Relaxed structures from a DFT study of the step SiH2Cl2(g) → SiH2Cl* + Cl* (at neighbouring atoms of two dimers in one row (bare Ge and bare Ge)) on otherwise H-covered Si(001)-2×1

They can include metastable forms, forms that only their symmetry keeps from distorting, and reference structures, such as a clean host or a free molecule. Many lattices were held, and may come from another functional. Learned potentials proposed many of the starting structures, and made any amorphous part.

A slab (2 Cl, 2 Ge, 48 H and 111 Si atoms), relaxed in r2SCAN+rVV10 with the first 64 atoms held:
163
Lattice="15.3748 0 0 0 15.3748 0 0 0 22" pbc="T T F"
H 1.922 0.789 4.75
H 5.766 0.789 4.75
H 9.609 0.789 4.75
H 13.453 0.789 4.75
H 1.922 3.055 4.75
H 5.766 3.055 4.75
H 9.609 3.055 4.75
H 13.453 3.055 4.75
H 1.922 4.633 4.75
H 5.766 4.633 4.75
H 9.609 4.633 4.75
H 13.453 4.633 4.75
H 1.922 6.899 4.75
H 5.766 6.899 4.75
H 9.609 6.899 4.75
H 13.453 6.899 4.75
H 1.922 8.476 4.75
H 5.766 8.476 4.75
H 9.609 8.476 4.75
H 13.453 8.476 4.75
H 1.922 10.742 4.75
H 5.766 10.742 4.75
H 9.609 10.742 4.75
H 13.453 10.742 4.75
H 1.922 12.32 4.75
H 5.766 12.32 4.75
H 9.609 12.32 4.75
H 13.453 12.32 4.75
H 1.922 14.586 4.75
H 5.766 14.586 4.75
H 9.609 14.586 4.75
H 13.453 14.586 4.75
Si 1.922 1.922 5.718
Si 5.766 1.922 5.718
Si 9.609 1.922 5.718
Si 13.453 1.922 5.718
Si 1.922 5.766 5.718
Si 5.766 5.766 5.718
Si 9.609 5.766 5.718
Si 13.453 5.766 5.718
Si 1.922 9.609 5.718
Si 5.766 9.609 5.718
Si 9.609 9.609 5.718
Si 13.453 9.609 5.718
Si 1.922 13.453 5.718
Si 5.766 13.453 5.718
Si 9.609 13.453 5.718
Si 13.453 13.453 5.718
Si 0 1.922 7.077
Si 3.844 1.922 7.077
Si 7.687 1.922 7.077
Si 11.531 1.922 7.077
Si 0 5.766 7.077
Si 3.844 5.766 7.077
Si 7.687 5.766 7.077
Si 11.531 5.766 7.077
Si 0 9.609 7.077
Si 3.844 9.609 7.077
Si 7.687 9.609 7.077
Si 11.531 9.609 7.077
Si 0 13.453 7.077
Si 3.844 13.453 7.077
Si 7.687 13.453 7.077
Si 11.531 13.453 7.077
Si 3.872 0.002 8.429
Si 7.655 0 8.432
Si 11.569 0.001 8.429
Si 15.344 0.001 8.432
Si 3.875 3.843 8.431
Si 7.656 3.844 8.433
Si 11.57 3.841 8.428
Si 15.343 3.844 8.434
Si 3.873 7.687 8.432
Si 7.654 7.689 8.435
Si 11.562 7.69 8.435
Si 15.342 7.687 8.433
Si 3.874 11.53 8.434
Si 7.654 11.53 8.435
Si 11.561 11.529 8.437
Si 15.34 11.53 8.434
Si 1.922 0 9.707
Si 9.615 0.004 9.697
Si 1.923 3.844 9.707
Si 9.618 3.839 9.695
Si 1.921 7.687 9.708
Si 9.607 7.694 9.711
Si 1.92 11.53 9.708
Si 9.606 11.525 9.716
Si 5.759 0.006 9.865
Si 13.457 0.003 9.871
Si 5.763 3.842 9.87
Si 13.454 3.844 9.874
Si 5.762 7.686 9.872
Si 13.453 7.686 9.874
Si 5.764 11.53 9.874
Si 13.451 11.53 9.877
Si 1.923 1.922 11.02
Si 9.613 1.922 11.015
Si 1.924 5.765 11.021
Si 9.625 5.76 11.002
Si 1.918 9.609 11.022
Si 9.595 9.608 11.049
Si 1.923 13.453 11.021
Si 9.62 13.459 11.01
Si 5.763 1.922 11.272
Si 13.455 1.922 11.275
Si 5.761 5.763 11.269
Si 13.454 5.765 11.276
Si 5.745 9.606 11.275
Si 13.451 9.604 11.277
Si 5.749 13.461 11.261
Si 13.46 13.458 11.271
Si 0.112 1.922 12.513
Si 3.733 1.922 12.514
Si 7.797 1.923 12.503
Si 11.422 1.921 12.51
Si 7.809 5.743 12.466
Si 0.111 5.764 12.512
Si 3.735 5.767 12.518
Si 11.421 5.764 12.515
Si 0.107 9.609 12.516
Si 3.723 9.608 12.522
Si 7.759 9.586 12.529
Si 11.424 9.601 12.529
Si 0.112 13.453 12.514
Si 3.731 13.452 12.518
Si 7.786 13.518 12.467
Si 11.432 13.464 12.509
Si 0.719 0 13.731
Si 3.126 0.001 13.733
Si 8.405 0.018 13.733
Si 10.811 0.004 13.733
Si 0.72 3.843 13.731
Si 3.128 3.844 13.732
Si 8.404 3.841 13.71
Si 10.81 3.841 13.727
Si 0.715 7.685 13.731
Si 3.122 7.685 13.739
Si 0.718 11.531 13.732
Si 3.127 11.532 13.741
Si 10.874 11.54 13.735
Ge 8.423 11.574 13.694
Ge 8.377 7.658 13.802
Si 10.831 7.678 13.758
H 0.183 0 15.124
H 3.661 0.002 15.126
H 7.853 0.001 15.117
H 11.348 0.003 15.125
H 0.185 3.843 15.124
H 3.662 3.843 15.125
H 11.337 3.843 15.123
H 7.863 3.851 15.102
H 0.177 7.683 15.123
H 3.649 7.684 15.134
H 11.379 7.668 15.145
H 0.178 11.533 15.123
H 3.661 11.531 15.133
H 11.358 11.55 15.144
H 6.146 6.168 15.415
Cl 7.677 11.767 15.744
Si 7.214 7.123 15.809
Cl 6.286 8.7 16.733
H 8.12 6.471 16.784

A slab (2 Cl, 2 Ge, 48 H and 111 Si atoms), relaxed in rev-vdW-DF2 with the first 64 atoms held:
163
Lattice="15.3748 0 0 0 15.3748 0 0 0 22" pbc="T T F"
H 1.922 0.789 4.75
H 5.766 0.789 4.75
H 9.609 0.789 4.75
H 13.453 0.789 4.75
H 1.922 3.055 4.75
H 5.766 3.055 4.75
H 9.609 3.055 4.75
H 13.453 3.055 4.75
H 1.922 4.633 4.75
H 5.766 4.633 4.75
H 9.609 4.633 4.75
H 13.453 4.633 4.75
H 1.922 6.899 4.75
H 5.766 6.899 4.75
H 9.609 6.899 4.75
H 13.453 6.899 4.75
H 1.922 8.476 4.75
H 5.766 8.476 4.75
H 9.609 8.476 4.75
H 13.453 8.476 4.75
H 1.922 10.742 4.75
H 5.766 10.742 4.75
H 9.609 10.742 4.75
H 13.453 10.742 4.75
H 1.922 12.32 4.75
H 5.766 12.32 4.75
H 9.609 12.32 4.75
H 13.453 12.32 4.75
H 1.922 14.586 4.75
H 5.766 14.586 4.75
H 9.609 14.586 4.75
H 13.453 14.586 4.75
Si 1.922 1.922 5.718
Si 5.766 1.922 5.718
Si 9.609 1.922 5.718
Si 13.453 1.922 5.718
Si 1.922 5.766 5.718
Si 5.766 5.766 5.718
Si 9.609 5.766 5.718
Si 13.453 5.766 5.718
Si 1.922 9.609 5.718
Si 5.766 9.609 5.718
Si 9.609 9.609 5.718
Si 13.453 9.609 5.718
Si 1.922 13.453 5.718
Si 5.766 13.453 5.718
Si 9.609 13.453 5.718
Si 13.453 13.453 5.718
Si 0 1.922 7.077
Si 3.844 1.922 7.077
Si 7.687 1.922 7.077
Si 11.531 1.922 7.077
Si 0 5.766 7.077
Si 3.844 5.766 7.077
Si 7.687 5.766 7.077
Si 11.531 5.766 7.077
Si 0 9.609 7.077
Si 3.844 9.609 7.077
Si 7.687 9.609 7.077
Si 11.531 9.609 7.077
Si 0 13.453 7.077
Si 3.844 13.453 7.077
Si 7.687 13.453 7.077
Si 11.531 13.453 7.077
Si 3.873 0.001 8.44
Si 7.655 0 8.444
Si 11.569 0.001 8.44
Si 15.345 0.001 8.442
Si 3.875 3.843 8.441
Si 7.656 3.844 8.444
Si 11.571 3.841 8.439
Si 15.343 3.844 8.444
Si 3.874 7.687 8.443
Si 7.654 7.689 8.446
Si 11.561 7.69 8.447
Si 15.342 7.687 8.444
Si 3.875 11.53 8.445
Si 7.655 11.53 8.447
Si 11.56 11.529 8.449
Si 15.34 11.531 8.445
Si 1.923 0 9.728
Si 9.616 0.003 9.719
Si 1.923 3.844 9.727
Si 9.618 3.838 9.717
Si 1.921 7.688 9.729
Si 9.607 7.696 9.735
Si 1.92 11.53 9.729
Si 9.605 11.524 9.739
Si 5.76 0.005 9.884
Si 13.458 0.003 9.888
Si 5.763 3.842 9.887
Si 13.455 3.843 9.892
Si 5.761 7.686 9.891
Si 13.453 7.686 9.892
Si 5.764 11.531 9.894
Si 13.45 11.53 9.896
Si 9.614 1.921 11.047
Si 9.626 5.76 11.034
Si 9.622 13.458 11.045
Si 1.924 1.922 11.051
Si 1.925 5.765 11.053
Si 1.918 9.609 11.055
Si 9.594 9.609 11.087
Si 1.924 13.453 11.053
Si 5.763 1.922 11.298
Si 13.456 1.922 11.301
Si 5.759 5.762 11.295
Si 13.454 5.765 11.302
Si 5.743 9.606 11.304
Si 13.451 9.604 11.303
Si 5.75 13.461 11.291
Si 13.461 13.459 11.297
Si 7.795 1.921 12.542
Si 7.806 5.739 12.503
Si 7.786 13.52 12.511
Si 0.109 1.922 12.553
Si 3.737 1.922 12.553
Si 11.427 1.921 12.55
Si 0.108 5.764 12.551
Si 3.737 5.768 12.558
Si 11.425 5.764 12.555
Si 0.103 9.609 12.555
Si 3.725 9.608 12.565
Si 7.753 9.587 12.574
Si 11.429 9.601 12.572
Si 0.11 13.454 12.554
Si 3.734 13.452 12.56
Si 11.438 13.465 12.551
Si 0.715 0.001 13.784
Si 3.132 0.002 13.787
Si 8.401 0.02 13.789
Si 10.817 0.005 13.788
Si 0.716 3.844 13.784
Si 3.133 3.844 13.786
Si 8.401 3.838 13.762
Si 10.816 3.84 13.781
Si 0.708 7.686 13.784
Si 3.123 7.685 13.794
Si 10.838 7.676 13.812
Si 0.714 11.532 13.786
Si 3.132 11.532 13.797
Si 10.889 11.541 13.795
Ge 8.424 11.576 13.759
Ge 8.37 7.652 13.855
H 0.166 0.001 15.186
H 3.678 0.004 15.19
H 7.838 0.005 15.182
H 11.366 0.005 15.189
H 0.168 3.843 15.186
H 3.68 3.844 15.189
H 7.85 3.847 15.163
H 11.354 3.842 15.186
H 0.157 7.683 15.185
H 3.658 7.684 15.198
H 11.396 7.665 15.21
H 0.16 11.534 15.186
H 3.679 11.531 15.199
H 11.389 11.551 15.212
H 6.114 6.145 15.468
Cl 7.654 11.785 15.819
Si 7.191 7.106 15.868
Cl 6.248 8.699 16.789
H 8.098 6.457 16.861

A slab (2 Cl, 2 Ge, 48 H and 111 Si atoms), relaxed in PBEsol with the first 64 atoms held:
163
Lattice="15.3748 0 0 0 15.3748 0 0 0 22" pbc="T T F"
H 1.922 0.789 4.75
H 5.766 0.789 4.75
H 9.609 0.789 4.75
H 13.453 0.789 4.75
H 1.922 3.055 4.75
H 5.766 3.055 4.75
H 9.609 3.055 4.75
H 13.453 3.055 4.75
H 1.922 4.633 4.75
H 5.766 4.633 4.75
H 9.609 4.633 4.75
H 13.453 4.633 4.75
H 1.922 6.899 4.75
H 5.766 6.899 4.75
H 9.609 6.899 4.75
H 13.453 6.899 4.75
H 1.922 8.476 4.75
H 5.766 8.476 4.75
H 9.609 8.476 4.75
H 13.453 8.476 4.75
H 1.922 10.742 4.75
H 5.766 10.742 4.75
H 9.609 10.742 4.75
H 13.453 10.742 4.75
H 1.922 12.32 4.75
H 5.766 12.32 4.75
H 9.609 12.32 4.75
H 13.453 12.32 4.75
H 1.922 14.586 4.75
H 5.766 14.586 4.75
H 9.609 14.586 4.75
H 13.453 14.586 4.75
Si 1.922 1.922 5.718
Si 5.766 1.922 5.718
Si 9.609 1.922 5.718
Si 13.453 1.922 5.718
Si 1.922 5.766 5.718
Si 5.766 5.766 5.718
Si 9.609 5.766 5.718
Si 13.453 5.766 5.718
Si 1.922 9.609 5.718
Si 5.766 9.609 5.718
Si 9.609 9.609 5.718
Si 13.453 9.609 5.718
Si 1.922 13.453 5.718
Si 5.766 13.453 5.718
Si 9.609 13.453 5.718
Si 13.453 13.453 5.718
Si 0 1.922 7.077
Si 3.844 1.922 7.077
Si 7.687 1.922 7.077
Si 11.531 1.922 7.077
Si 0 5.766 7.077
Si 3.844 5.766 7.077
Si 7.687 5.766 7.077
Si 11.531 5.766 7.077
Si 0 9.609 7.077
Si 3.844 9.609 7.077
Si 7.687 9.609 7.077
Si 11.531 9.609 7.077
Si 0 13.453 7.077
Si 3.844 13.453 7.077
Si 7.687 13.453 7.077
Si 11.531 13.453 7.077
Si 3.875 0.001 8.429
Si 7.653 0 8.433
Si 11.57 0.001 8.43
Si 15.342 0.001 8.431
Si 3.877 3.843 8.431
Si 7.653 3.844 8.433
Si 11.572 3.841 8.428
Si 15.341 3.844 8.434
Si 3.875 7.688 8.432
Si 7.652 7.689 8.435
Si 11.563 7.69 8.436
Si 15.339 7.687 8.433
Si 3.876 11.53 8.434
Si 7.653 11.53 8.435
Si 11.562 11.529 8.438
Si 15.338 11.53 8.434
Si 1.922 0 9.706
Si 9.614 0.003 9.698
Si 1.922 3.844 9.705
Si 9.617 3.838 9.694
Si 1.92 7.687 9.706
Si 9.606 7.696 9.712
Si 1.92 11.531 9.706
Si 9.605 11.525 9.716
Si 5.76 0.005 9.868
Si 13.457 0.003 9.872
Si 5.763 3.842 9.871
Si 13.454 3.844 9.876
Si 5.762 7.687 9.873
Si 13.453 7.686 9.874
Si 5.765 11.531 9.875
Si 13.45 11.53 9.878
Si 1.922 1.922 11.021
Si 9.611 1.922 11.018
Si 1.923 5.766 11.022
Si 9.624 5.761 11.003
Si 1.916 9.609 11.022
Si 1.922 13.453 11.021
Si 9.619 13.458 11.014
Si 9.593 9.61 11.054
Si 5.762 1.922 11.273
Si 13.455 1.923 11.274
Si 5.759 5.763 11.267
Si 13.453 5.766 11.276
Si 5.745 9.607 11.275
Si 13.45 9.603 11.277
Si 5.749 13.461 11.262
Si 13.46 13.459 11.27
Si 0.11 1.922 12.512
Si 3.734 1.922 12.512
Si 7.795 1.923 12.504
Si 11.423 1.922 12.509
Si 7.806 5.744 12.465
Si 0.11 5.765 12.512
Si 3.735 5.768 12.515
Si 11.421 5.765 12.513
Si 0.105 9.609 12.514
Si 3.722 9.609 12.518
Si 7.757 9.589 12.534
Si 11.425 9.601 12.529
Si 0.11 13.454 12.512
Si 3.73 13.453 12.516
Si 7.785 13.517 12.473
Si 11.434 13.465 12.508
Si 0.722 0.001 13.726
Si 3.122 0.002 13.728
Si 8.41 0.019 13.731
Si 10.809 0.004 13.728
Si 0.723 3.844 13.726
Si 3.123 3.844 13.727
Si 8.406 3.843 13.707
Si 10.805 3.841 13.722
Si 0.72 7.686 13.727
Si 3.12 7.686 13.733
Si 0.721 11.532 13.726
Si 3.121 11.532 13.734
Si 10.874 11.541 13.732
Ge 8.429 11.574 13.706
Ge 8.376 7.656 13.8
Si 10.822 7.677 13.752
H 0.186 0 15.134
H 3.656 0.002 15.136
H 7.861 0 15.131
H 11.346 0.005 15.135
H 0.189 3.843 15.134
H 3.658 3.844 15.135
H 11.333 3.843 15.133
H 7.866 3.858 15.114
H 0.182 7.684 15.134
H 3.658 7.689 15.14
H 0.182 11.534 15.133
H 3.656 11.532 15.14
H 11.371 7.667 15.155
H 11.361 11.551 15.155
H 6.14 6.162 15.422
Si 7.238 7.105 15.82
Cl 7.706 11.754 15.765
H 8.159 6.423 16.783
Cl 6.342 8.678 16.796
